Relaxed structures: P-3m1 PtTe2(0001) on P63/mmc Mg3BN3(10-10)

8 cells of PtTe2(0001) on 2 of Mg3BN3(10-10), with [1-100] along [1-210]; the film is strained by +0.6% and −1.1% in the plane and +0.7% along its normal. The learned potential PET-MAD placed the film on the substrate, for up to three pairs of terminations. DFT then relaxed up to 6 Å on each side of the interface, with the rest of the substrate held and the rest of the film rigid, and the same atoms of each slab alone.

The interface (24 B, 72 Mg, 72 N, 24 Pt and 48 Te atoms), relaxed in r2SCAN+rVV10:
240
Lattice="7.0422 0 0 0 15.99 0 0 0 46.08" pbc="T T F"
Mg 3.517 2.034 6.547
Mg 7.038 2.034 6.547
N 3.517 3.999 6.55
N 7.038 3.999 6.55
Mg 3.52 5.965 6.556
Mg 7.041 5.965 6.556
N 1.758 1.241 7.34
N 5.279 1.241 7.34
N 1.761 6.767 7.34
N 5.282 6.767 7.34
B 1.76 8.129 7.407
B 5.281 8.129 7.407
B 1.76 15.868 7.411
B 5.281 15.868 7.411
Mg 1.758 3.993 7.478
Mg 5.279 3.993 7.478
N 1.76 9.441 7.555
N 5.281 9.441 7.555
Mg 1.76 11.977 7.621
Mg 5.281 11.977 7.621
N 1.761 14.557 7.558
N 5.282 14.557 7.558
Mg 0 9.927 8.49
Mg 3.521 9.927 8.49
N -0.001 11.991 8.467
N 3.52 11.991 8.467
Mg 0 14.053 8.481
Mg 3.522 14.053 8.481
Mg 1.759 1.943 9.449
Mg 5.28 1.943 9.449
Mg 1.761 6.052 9.448
Mg 5.282 6.052 9.448
N 1.76 3.998 9.499
N 5.281 3.998 9.499
N 0.001 1.329 10.482
N 3.522 1.329 10.482
Mg 0 3.997 10.506
Mg 3.521 3.997 10.506
N 0.001 6.664 10.481
N 3.522 6.664 10.481
B 3.52 8.004 10.511
B 7.041 8.004 10.511
N 0.001 9.34 10.541
N 3.522 9.34 10.541
Mg 0.001 11.994 10.523
Mg 3.522 11.994 10.523
N 0 14.641 10.537
N 3.521 14.641 10.537
B 3.52 15.978 10.509
B 7.041 15.978 10.509
Mg 1.761 9.959 11.52
Mg 5.282 9.959 11.52
N 1.761 11.992 11.52
N 5.282 11.992 11.52
Mg 1.761 14.026 11.52
Mg 5.282 14.026 11.52
Mg 0 1.964 12.536
Mg 3.521 1.964 12.536
N 0 3.997 12.536
N 3.521 3.997 12.536
Mg 0 6.031 12.536
Mg 3.521 6.031 12.536
B 1.761 0 13.553
B 5.282 0 13.553
N 1.761 1.339 13.553
N 5.282 1.339 13.553
Mg 1.761 3.997 13.553
Mg 5.282 3.997 13.553
N 1.761 6.655 13.553
N 5.282 6.655 13.553
B 1.761 7.995 13.553
B 5.282 7.995 13.553
N 1.761 9.334 13.553
N 5.282 9.334 13.553
Mg 1.761 11.992 13.553
Mg 5.282 11.992 13.553
N 1.761 14.65 13.553
N 5.282 14.65 13.553
Mg 0 9.959 14.569
Mg 3.521 9.959 14.569
N 0 11.992 14.569
N 3.521 11.992 14.569
Mg 0 14.026 14.569
Mg 3.521 14.026 14.569
Mg 1.761 1.964 15.586
Mg 5.282 1.964 15.586
N 1.761 3.997 15.586
N 5.282 3.997 15.586
Mg 1.761 6.031 15.586
Mg 5.282 6.031 15.586
B 0 0 16.602
B 3.521 0 16.602
N 0 1.339 16.602
N 3.521 1.339 16.602
Mg 0 3.997 16.602
Mg 3.521 3.997 16.602
N 0 6.655 16.602
N 3.521 6.655 16.602
B 0 7.995 16.602
B 3.521 7.995 16.602
N 0 9.334 16.602
N 3.521 9.334 16.602
Mg 0 11.992 16.602
Mg 3.521 11.992 16.602
N 0 14.65 16.602
N 3.521 14.65 16.602
Mg 1.761 9.959 17.619
Mg 5.282 9.959 17.619
N 1.761 11.992 17.619
N 5.282 11.992 17.619
Mg 1.761 14.026 17.619
Mg 5.282 14.026 17.619
Mg 0.002 1.964 18.634
Mg 3.51 1.963 18.621
Mg 0.001 6.033 18.622
Mg 3.514 6.032 18.637
N 0.002 3.999 18.653
N 3.511 3.997 18.654
B 1.76 0.009 19.643
B 5.276 0.028 19.621
N 1.758 1.345 19.614
N 5.273 1.364 19.599
N 5.283 6.636 19.604
N 1.753 6.65 19.615
B 1.753 7.986 19.643
B 5.279 7.971 19.624
N 5.272 9.314 19.637
Mg 5.276 11.989 19.636
N 5.284 14.675 19.635
Mg 1.755 3.998 19.686
Mg 5.278 3.995 19.665
N 1.756 9.331 19.662
Mg 1.756 11.993 19.67
N 1.756 14.653 19.662
Mg 7.019 9.944 20.608
Mg 3.537 14.041 20.605
Mg 3.531 9.925 20.695
N 3.543 11.978 20.681
N 7.008 12.007 20.676
Mg 7.021 14.06 20.693
Mg 1.853 1.925 21.687
Mg 5.167 1.927 21.662
N 5.275 3.997 21.742
Mg 1.65 6.072 21.688
Mg 5.387 6.065 21.672
N 1.749 3.998 21.775
N 3.514 1.106 22.457
N 7.025 1.508 22.542
N 3.524 6.488 22.544
N 7.037 6.892 22.464
Mg 3.523 4.353 22.634
B 7.009 8.188 22.625
B 3.541 15.799 22.616
B 7.021 0.194 22.669
Mg 7.02 3.643 22.652
B 3.524 7.803 22.666
N 3.528 9.163 22.689
N 6.981 9.547 22.72
Mg 7.006 11.773 22.689
Mg 3.529 12.215 22.694
N 3.567 14.441 22.71
N 7.015 14.823 22.692
Mg 1.833 10.006 23.495
Mg 1.671 13.991 23.484
N 1.741 11.999 23.556
Mg 5.179 9.85 23.705
Mg 5.365 14.13 23.704
N 5.27 11.996 23.883
Te 5.412 3.967 25.926
Te 1.868 1.945 25.997
Te 1.867 5.975 25.998
Te 5.304 11.948 26.032
Te 5.328 8.005 26.052
Te 5.314 15.925 26.054
Te 1.832 9.923 26.245
Te 1.822 13.982 26.232
Pt 6.594 1.989 27.381
Pt 3.07 3.96 27.364
Pt 6.597 5.928 27.381
Pt 3.041 7.923 27.505
Pt 6.534 9.917 27.518
Pt 2.989 11.957 27.518
Pt 6.521 13.987 27.499
Pt 3.028 15.984 27.504
Te 0.762 3.955 28.716
Te 0.71 0.033 28.843
Te 4.276 2.013 28.777
Te 4.28 5.907 28.772
Te 4.215 13.953 28.848
Te 0.722 7.868 28.855
Te 4.223 9.959 28.851
Te 0.588 11.955 28.897
Te 1.838 1.957 31.433
Te 5.359 3.956 31.433
Te 1.838 5.955 31.433
Te 5.359 7.953 31.433
Te 1.838 9.952 31.433
Te 5.359 11.951 31.433
Te 1.838 13.95 31.433
Te 5.359 15.948 31.433
Pt 6.54 1.958 32.805
Pt 3.019 3.957 32.805
Pt 6.54 5.956 32.805
Pt 3.019 7.955 32.805
Pt 6.54 9.953 32.805
Pt 3.019 11.952 32.805
Pt 6.54 13.951 32.805
Pt 3.019 15.95 32.805
Te 4.202 1.958 34.176
Te 0.68 3.957 34.176
Te 4.202 5.955 34.176
Te 0.68 7.954 34.176
Te 4.202 9.953 34.176
Te 0.68 11.952 34.176
Te 4.202 13.95 34.176
Te 0.68 15.949 34.176
Te 1.891 1.95 36.837
Te 5.412 3.949 36.837
Te 1.891 5.948 36.837
Te 5.412 7.947 36.837
Te 1.891 9.945 36.837
Te 5.412 11.944 36.837
Te 1.891 13.943 36.837
Te 5.412 15.941 36.837
Pt 6.596 1.95 38.202
Pt 3.075 3.949 38.202
Pt 6.596 5.948 38.202
Pt 3.075 7.947 38.202
Pt 6.596 9.945 38.202
Pt 3.075 11.944 38.202
Pt 6.596 13.943 38.202
Pt 3.075 15.942 38.202
Te 4.261 1.95 39.59
Te 0.74 3.948 39.59
Te 4.261 5.947 39.59
Te 0.74 7.946 39.59
Te 4.261 9.945 39.59
Te 0.74 11.943 39.59
Te 4.261 13.942 39.59
Te 0.74 15.941 39.59

The strained slab of P-3m1 PtTe2(0001) alone (24 Pt and 48 Te atoms), relaxed in r2SCAN+rVV10:
72
Lattice="7.0422 0 0 0 15.99 0 0 0 26.88" pbc="T T F"
Te 1.843 1.96 6.679
Te 5.363 3.958 6.68
Te 1.842 5.957 6.68
Te 5.363 7.956 6.68
Te 1.842 9.954 6.681
Te 5.363 11.953 6.679
Te 1.842 13.952 6.679
Te 5.363 15.95 6.681
Pt 6.557 1.96 8.071
Pt 3.035 3.958 8.071
Pt 6.556 5.957 8.072
Pt 3.035 7.955 8.072
Pt 6.555 9.954 8.072
Pt 3.035 11.953 8.072
Pt 6.556 13.951 8.071
Pt 3.034 15.951 8.071
Te 4.236 1.959 9.416
Te 0.714 3.959 9.417
Te 4.235 5.956 9.417
Te 0.714 7.956 9.417
Te 4.235 9.954 9.417
Te 0.715 11.953 9.417
Te 4.235 13.953 9.416
Te 0.713 15.95 9.417
Te 1.883 1.963 12.073
Te 5.404 3.962 12.073
Te 1.883 5.96 12.073
Te 5.404 7.959 12.073
Te 1.883 9.958 12.073
Te 5.404 11.957 12.073
Te 1.883 13.956 12.073
Te 5.404 15.954 12.073
Pt 6.585 1.964 13.444
Pt 3.064 3.963 13.444
Pt 6.585 5.962 13.444
Pt 3.064 7.961 13.444
Pt 6.585 9.959 13.444
Pt 3.064 11.958 13.444
Pt 6.585 13.957 13.444
Pt 3.064 15.956 13.444
Te 4.247 1.964 14.816
Te 0.726 3.963 14.816
Te 4.247 5.962 14.816
Te 0.726 7.96 14.816
Te 4.247 9.959 14.816
Te 0.726 11.958 14.816
Te 4.247 13.957 14.816
Te 0.726 15.955 14.816
Te 1.936 1.956 17.476
Te 5.457 3.955 17.476
Te 1.936 5.954 17.476
Te 5.457 7.952 17.476
Te 1.936 9.951 17.476
Te 5.457 11.95 17.476
Te 1.936 13.949 17.476
Te 5.457 15.947 17.476
Pt 6.641 1.956 18.842
Pt 3.12 3.955 18.842
Pt 6.641 5.954 18.842
Pt 3.12 7.953 18.842
Pt 6.641 9.951 18.842
Pt 3.12 11.95 18.842
Pt 6.641 13.949 18.842
Pt 3.12 15.948 18.842
Te 4.306 1.956 20.23
Te 0.785 3.954 20.23
Te 4.306 5.953 20.23
Te 0.785 7.952 20.23
Te 4.306 9.951 20.23
Te 0.785 11.949 20.23
Te 4.306 13.948 20.23
Te 0.785 15.947 20.23
